Relaxed surfaces of Zn2SSe (I-42d)

Miller indices refer to the conventional cell with roughly a = 5.5 Å, c = 11.0 Å. A slab's termination, or an adsorbate's site, needn't be the most stable one. Unless it was free, the lattice is the bulk crystal's, which may come from another functional.

A (110) slab (6 S, 6 Se and 12 Zn atoms), relaxed in r2SCAN:
24
Lattice="6.7653 0 0 -2.2501 6.3801 0 0 0 23.8377" pbc="T T F"
Se -2.229 6.351 6.832
S 2.255 3.204 6.941
Zn 0.29 2.238 7.469
Zn 2.474 5.379 7.526
Zn 3.289 2.386 8.838
Zn -1.173 5.695 8.928
S 3.317 0.047 8.995
Se 5.567 3.242 9.04
S 6.71 0.042 10.89
Se 2.203 3.228 10.915
Zn 2.229 5.683 10.915
Zn -0.095 2.384 11.068
Zn -1.22 5.574 12.77
Se 3.328 0.038 12.923
Zn 3.354 2.493 12.923
S 5.585 3.232 12.948
Se 6.692 0.052 14.798
S 2.192 3.237 14.842
Zn -0.048 2.505 14.91
Zn 2.164 5.576 15
Zn 3.599 2.189 16.312
Zn -0.835 5.428 16.368
S 3.38 0.014 16.896
Se -1.104 3.16 17.006

A (102) slab (12 S, 12 Se and 24 Zn atoms), relaxed in r2SCAN:
48
Lattice="5.5269 0 0 0 15.6259 0 0 0 23.8336" pbc="T T F"
Se 2.795 1.937 6.817
Se 2.768 13.643 6.833
S 2.781 5.891 6.94
S 2.754 9.783 6.956
Zn 1.721 3.963 7.437
Zn 1.761 7.826 7.487
Zn 1.621 15.617 7.508
Zn 1.66 11.667 7.557
Zn 4.047 1.879 8.907
Zn 3.987 5.867 8.911
Zn 4.063 9.839 8.858
Zn 4.124 13.664 8.856
Se 5.442 3.897 8.999
Se 5.447 7.826 9.016
S 5.443 11.727 9.032
S 5.438 15.612 9.018
Zn 1.292 0.061 10.932
S 2.695 1.945 10.874
S 2.699 5.857 10.911
Se 2.697 9.772 10.929
Se 2.693 13.672 10.891
Zn 1.398 3.9 10.964
Zn 1.315 7.75 11.046
Zn 1.209 11.724 11.013
Zn 3.972 1.944 12.821
Zn 4.079 5.918 12.788
Se 5.461 3.895 12.904
S 5.463 7.811 12.923
Zn 4.162 9.768 12.87
Zn 4.055 13.607 12.902
Se 5.456 15.621 12.942
S 5.458 11.723 12.96
S 2.679 1.94 14.801
Se 2.683 5.842 14.818
Se 2.678 9.771 14.834
S 2.674 13.682 14.815
Zn 1.224 7.8 14.923
Zn 1.284 11.789 14.926
Zn 1.361 0.004 14.978
Zn 1.3 3.828 14.976
Zn 4.424 2.001 16.277
Zn 4.524 5.842 16.346
Zn 4.385 13.677 16.326
Zn 4.484 9.705 16.396
S 5.518 3.885 16.877
S 0.017 7.776 16.893
Se 0.004 0.025 17.001
Se 0.031 11.731 17.016

A (001) slab (6 S, 6 Se and 12 Zn atoms), relaxed in r2SCAN:
24
Lattice="5.5269 0 0 0 5.5269 0 0 0 30.5069" pbc="T T F"
Zn 1.316 1.368 8.102
Se 2.937 5.36 8.218
S 5.391 2.905 8.353
Zn 4.123 1.454 9.713
Zn 1.39 4.089 9.713
Se 0.007 0.015 11.121
S 2.75 2.758 11.105
Zn 1.47 1.395 12.505
Zn 4.055 4.135 12.48
S 2.767 0 13.866
Se 5.524 2.77 13.88
Zn 4.145 1.287 15.253
Zn 1.382 4.247 15.253
S 5.523 0 16.641
Se 2.767 2.77 16.626
Zn 1.293 1.395 18.002
Zn 4.235 4.135 18.027
Se 2.757 0.015 19.386
S 0.013 2.758 19.402
Zn 4.167 1.454 20.794
Zn 1.373 4.089 20.794
S 2.9 2.905 22.154
Se 5.354 5.36 22.289
Zn 1.448 1.368 22.405
